Relaxed surfaces of NaCo2O4 (R-3m)

Miller indices refer to the conventional cell with roughly a = 5.6 Å, c = 16.5 Å. A slab's termination, or an adsorbate's site, needn't be the most stable one. Unless it was free, the lattice is the bulk crystal's, which may come from another functional.

A (0001) slab with O added as an adsorbate (8 Co, 4 Na and 17 O atoms), relaxed in RPBE with the first 19 atoms held:
29
Lattice="5.7156 0 0 -2.8578 4.9498 0 0 0 26.0934" pbc="T T F"
Na 0 3.3 6.447
O 0 0 8.009
O 2.858 0.002 7.976
O 1.43 2.474 7.976
O 4.285 2.474 7.976
Co 2.858 1.65 8.922
Co 0 1.647 8.967
Co -1.431 4.126 8.967
Co 1.431 4.126 8.967
O 1.441 0.832 9.943
O 4.274 0.832 9.943
O 0 3.3 9.885
O 2.858 3.286 9.943
Na 0 0 11.759
Na 2.858 1.65 11.835
O 1.417 0.818 13.651
O 4.299 0.818 13.651
O 0 3.3 13.708
O 2.858 3.314 13.651
Co 2.845 0.007 14.639
Co -1.429 2.475 14.619
Co 1.428 2.461 14.639
Co 0.014 0.008 14.67
O 0.005 1.647 15.596
O 2.859 1.651 15.565
O -1.429 4.131 15.596
O 1.434 4.128 15.688
O 1.407 4.112 17.087
Na -0.634 2.934 17.392

A (0001) slab with Cl added as an adsorbate (1 Cl, 8 Co, 4 Na and 16 O atoms, net moment 0.4 μB), relaxed in RPBE with the first 19 atoms held:
29
Lattice="5.7156 0 0 -2.8578 4.9498 0 0 0 26.0934" pbc="T T F"
Na 0 3.3 6.447
O 0 0 8.009
O 2.858 0.002 7.976
O 1.43 2.474 7.976
O 4.285 2.474 7.976
Co 2.858 1.65 8.922
Co 0 1.647 8.967
Co -1.431 4.126 8.967
Co 1.431 4.126 8.967
O 1.441 0.832 9.943
O 4.274 0.832 9.943
O 0 3.3 9.885
O 2.858 3.286 9.943
Na 0 0 11.759
Na 2.858 1.65 11.835
O 1.417 0.818 13.651
O 4.299 0.818 13.651
O 0 3.3 13.708
O 2.858 3.314 13.651
Co 0 0.002 14.681
Co -1.421 2.479 14.66
Co 1.421 2.479 14.66
Co 0 4.94 14.663
O 2.858 1.652 15.536
O 0 1.65 15.625
O -1.431 4.124 15.578
O 1.432 4.124 15.578
Na -0.005 1.699 18.126
Cl 2.853 1.691 18.644

A (0001) slab with Cl added as an adsorbate (1 Cl, 8 Co, 4 Na and 16 O atoms, net moment 0.7 μB), relaxed in RPBE with the first 19 atoms held:
29
Lattice="5.7156 0 0 -2.8578 4.9498 0 0 0 26.0934" pbc="T T F"
Na 0 3.3 6.447
O 0 0 8.009
O 2.858 0.002 7.976
O 1.43 2.474 7.976
O 4.285 2.474 7.976
Co 2.858 1.65 8.922
Co 0 1.647 8.967
Co -1.431 4.126 8.967
Co 1.431 4.126 8.967
O 1.441 0.832 9.943
O 4.274 0.832 9.943
O 0 3.3 9.885
O 2.858 3.286 9.943
Na 0 0 11.759
Na 2.858 1.65 11.835
O 1.417 0.818 13.651
O 4.299 0.818 13.651
O 0 3.3 13.708
O 2.858 3.314 13.651
Co 0 0 14.686
Co -1.416 2.482 14.655
Co 1.416 2.482 14.655
Co 0 4.935 14.655
O 2.858 1.65 15.498
O 0 1.659 15.608
O -1.421 4.12 15.608
O 1.421 4.12 15.608
Na 0 3.3 17.682
Cl 2.858 1.65 18.265

A (0001) slab with Cl added as an adsorbate (1 Cl, 8 Co, 4 Na and 16 O atoms), relaxed in RPBE with the first 19 atoms held:
29
Lattice="5.7156 0 0 -2.8578 4.9498 0 0 0 26.0934" pbc="T T F"
Na 0 3.3 6.447
O 0 0 8.009
O 2.858 0.002 7.976
O 1.43 2.474 7.976
O 4.285 2.474 7.976
Co 2.858 1.65 8.922
Co 0 1.647 8.967
Co -1.431 4.126 8.967
Co 1.431 4.126 8.967
O 1.441 0.832 9.943
O 4.274 0.832 9.943
O 0 3.3 9.885
O 2.858 3.286 9.943
Na 0 0 11.759
Na 2.858 1.65 11.835
O 1.417 0.818 13.651
O 4.299 0.818 13.651
O 0 3.3 13.708
O 2.858 3.314 13.651
Co -1.422 2.479 14.649
Co 0 0 14.689
Co 1.42 2.481 14.657
Co 0 4.939 14.657
O 2.859 1.651 15.524
O -0.003 1.661 15.606
O -1.42 4.117 15.606
O 1.422 4.121 15.594
Na -0.308 3.122 17.79
Cl 3.038 1.754 18.454

A (0001) slab (8 Co, 4 Na and 16 O atoms), relaxed in RPBE with the first 19 atoms held:
28
Lattice="5.7156 0 0 -2.8578 4.9498 0 0 0 26.0934" pbc="T T F"
Na 0 3.3 6.447
O 0 0 8.009
O 2.858 0.002 7.976
O 1.43 2.474 7.976
O 4.285 2.474 7.976
Co 2.858 1.65 8.922
Co 0 1.647 8.967
Co -1.431 4.126 8.967
Co 1.431 4.126 8.967
O 1.441 0.832 9.943
O 4.274 0.832 9.943
O 0 3.3 9.885
O 2.858 3.286 9.943
Na 0 0 11.759
Na 2.858 1.65 11.835
O 1.417 0.818 13.651
O 4.299 0.818 13.651
O 0 3.3 13.708
O 2.858 3.314 13.651
Co 2.858 0.002 14.627
Co 1.431 2.473 14.627
Co 4.284 2.473 14.627
Co 0 0 14.67
O 0 1.649 15.618
O 2.858 1.65 15.582
O -1.43 4.125 15.617
O 1.43 4.125 15.617
Na 0 3.299 17.145
